Relaxed structures: ZnInAlTe4

In ZnInAlTe4, one Al atom in 5 was replaced by Ga, Ge or Pb. All runs used one cell of 35 atoms, in which the atoms and the lattice relaxed.

ZnInAlTe4 (I-4), relaxed in HSE06:
{"group": "I-4", "cell": {"a": 6.207, "c": 11.971}, "sites": [["Al", "2c", 0, 0.5, 0.25], ["In", "2b", 0, 0, 0.5], ["Te", "8g", 0.2335, 0.7521, 0.8628], ["Zn", "2a", 0, 0, 0]]}

Ga substituting for Al in ZnInAlTe4 (I-4), 1 in 5, relaxed in HSE06:
{"group": "I-4", "cell": {"a": 13.874, "c": 11.981}, "sites": [["Al", "8g", 0.1, 0.6998, 0.5001], ["Ga", "2a", 0, 0, 0], ["In", "2d", 0, 0.5, 0.75], ["In", "8g", 0.0998, 0.2, 0.2503], ["Te", "8g", 0.043, 0.8524, 0.6126], ["Te", "8g", 0.0474, 0.3428, 0.887], ["Te", "8g", 0.0526, 0.3572, 0.3874], ["Te", "8g", 0.0572, 0.847, 0.113], ["Te", "8g", 0.2432, 0.2524, 0.613], ["Zn", "2c", 0, 0.5, 0.25], ["Zn", "8g", 0.1, 0.1997, 0.7498]]}

Ga substituting for Al in ZnInAlTe4 (I-4), 1 in 5, relaxed in PBEsol:
{"group": "I-4", "cell": {"a": 13.638, "c": 11.858}, "sites": [["Al", "8g", 0.0998, 0.6997, 0.5001], ["Ga", "2a", 0, 0, 0], ["In", "2d", 0, 0.5, 0.75], ["In", "8g", 0.0997, 0.2, 0.2503], ["Te", "8g", 0.04, 0.8567, 0.6104], ["Te", "8g", 0.0432, 0.3399, 0.8892], ["Te", "8g", 0.0571, 0.3602, 0.3896], ["Te", "8g", 0.06, 0.8431, 0.1105], ["Te", "8g", 0.2403, 0.2564, 0.6108], ["Zn", "2c", 0, 0.5, 0.25], ["Zn", "8g", 0.1001, 0.1996, 0.75]]}

Ga substituting for Al in ZnInAlTe4 (I-4), 1 in 5, relaxed in r2SCAN:
{"group": "I-4", "cell": {"a": 13.849, "c": 11.995}, "sites": [["Al", "8g", 0.0999, 0.6998, 0.5001], ["Ga", "2a", 0, 0, 0], ["In", "2d", 0, 0.5, 0.75], ["In", "8g", 0.0998, 0.1999, 0.2501], ["Te", "8g", 0.0419, 0.8527, 0.613], ["Te", "8g", 0.0472, 0.3418, 0.8867], ["Te", "8g", 0.0529, 0.3582, 0.387], ["Te", "8g", 0.0582, 0.8469, 0.113], ["Te", "8g", 0.2421, 0.2525, 0.6133], ["Zn", "2c", 0, 0.5, 0.25], ["Zn", "8g", 0.1, 0.1996, 0.7501]]}

Ge substituting for Al in ZnInAlTe4 (I-4), 1 in 5, spin-polarized, relaxed in HSE06:
{"group": "I-4", "cell": {"a": 13.871, "c": 12.037}, "sites": [["Al", "8g", 0.1003, 0.699, 0.5006], ["Ge", "2a", 0, 0, 0], ["In", "2d", 0, 0.5, 0.75], ["In", "8g", 0.0998, 0.2013, 0.2524], ["Te", "8g", 0.0433, 0.8521, 0.6123], ["Te", "8g", 0.0476, 0.3422, 0.8854], ["Te", "8g", 0.0528, 0.3586, 0.389], ["Te", "8g", 0.0595, 0.8405, 0.1175], ["Te", "8g", 0.2449, 0.2533, 0.6117], ["Zn", "2c", 0, 0.5, 0.25], ["Zn", "8g", 0.1012, 0.2005, 0.7472]]}

Ge substituting for Al in ZnInAlTe4 (I-4), 1 in 5, spin-polarized, relaxed in PBEsol:
{"group": "I-4", "cell": {"a": 13.633, "c": 11.896}, "sites": [["Al", "8g", 0.0998, 0.6993, 0.5007], ["Ge", "2a", 0, 0, 0], ["In", "2d", 0, 0.5, 0.75], ["In", "8g", 0.0996, 0.201, 0.2514], ["Te", "8g", 0.04, 0.8566, 0.6106], ["Te", "8g", 0.0436, 0.3393, 0.8878], ["Te", "8g", 0.0575, 0.3613, 0.3909], ["Te", "8g", 0.0626, 0.8359, 0.114], ["Te", "8g", 0.2417, 0.2572, 0.6093], ["Zn", "2c", 0, 0.5, 0.25], ["Zn", "8g", 0.1015, 0.2002, 0.748]]}

Ge substituting for Al in ZnInAlTe4 (I-4), 1 in 5, spin-polarized, relaxed in r2SCAN:
{"group": "I-4", "cell": {"a": 13.849, "c": 12.05}, "sites": [["Al", "8g", 0.1004, 0.6991, 0.5006], ["Ge", "2a", 0, 0, 0], ["In", "2d", 0, 0.5, 0.75], ["In", "8g", 0.0997, 0.2011, 0.2522], ["Te", "8g", 0.0421, 0.8523, 0.6126], ["Te", "8g", 0.0474, 0.3412, 0.8851], ["Te", "8g", 0.0528, 0.3595, 0.3886], ["Te", "8g", 0.0606, 0.8403, 0.1178], ["Te", "8g", 0.2439, 0.2537, 0.6119], ["Zn", "2c", 0, 0.5, 0.25], ["Zn", "8g", 0.1013, 0.2005, 0.7472]]}

Pb substituting for Al in ZnInAlTe4 (I-4), 1 in 5, spin-polarized, relaxed in HSE06:
{"group": "I-4", "cell": {"a": 13.874, "c": 12.18}, "sites": [["Al", "8g", 0.1022, 0.6966, 0.5009], ["In", "2d", 0, 0.5, 0.75], ["In", "8g", 0.1, 0.2034, 0.2584], ["Pb", "2a", 0, 0, 0], ["Te", "8g", 0.0442, 0.8501, 0.61], ["Te", "8g", 0.0474, 0.3407, 0.8818], ["Te", "8g", 0.052, 0.3614, 0.3923], ["Te", "8g", 0.0639, 0.8294, 0.1308], ["Te", "8g", 0.2435, 0.7493, 0.8902], ["Zn", "2c", 0, 0.5, 0.25], ["Zn", "8g", 0.1031, 0.2031, 0.7402]]}

Pb substituting for Al in ZnInAlTe4 (I-4), 1 in 5, spin-polarized, relaxed in PBEsol:
{"group": "I-4", "cell": {"a": 13.643, "c": 12.024}, "sites": [["Al", "8g", 0.102, 0.6971, 0.501], ["In", "2d", 0, 0.5, 0.75], ["In", "8g", 0.0999, 0.2029, 0.2573], ["Pb", "2a", 0, 0, 0], ["Te", "8g", 0.0407, 0.8546, 0.6082], ["Te", "8g", 0.0435, 0.3377, 0.8841], ["Te", "8g", 0.0563, 0.3639, 0.394], ["Te", "8g", 0.067, 0.8242, 0.1275], ["Te", "8g", 0.2391, 0.7461, 0.8929], ["Zn", "2c", 0, 0.5, 0.25], ["Zn", "8g", 0.1036, 0.2028, 0.741]]}

Pb substituting for Al in ZnInAlTe4 (I-4), 1 in 5, spin-polarized, relaxed in r2SCAN:
{"group": "I-4", "cell": {"a": 13.854, "c": 12.195}, "sites": [["Al", "8g", 0.1025, 0.6967, 0.501], ["In", "2d", 0, 0.5, 0.75], ["In", "8g", 0.1, 0.2031, 0.2584], ["Pb", "2a", 0, 0, 0], ["Te", "8g", 0.0429, 0.8504, 0.6101], ["Te", "8g", 0.0472, 0.3395, 0.8814], ["Te", "8g", 0.0518, 0.3622, 0.3919], ["Te", "8g", 0.065, 0.8291, 0.1316], ["Te", "8g", 0.2428, 0.7483, 0.8902], ["Zn", "2c", 0, 0.5, 0.25], ["Zn", "8g", 0.1033, 0.2032, 0.74]]}
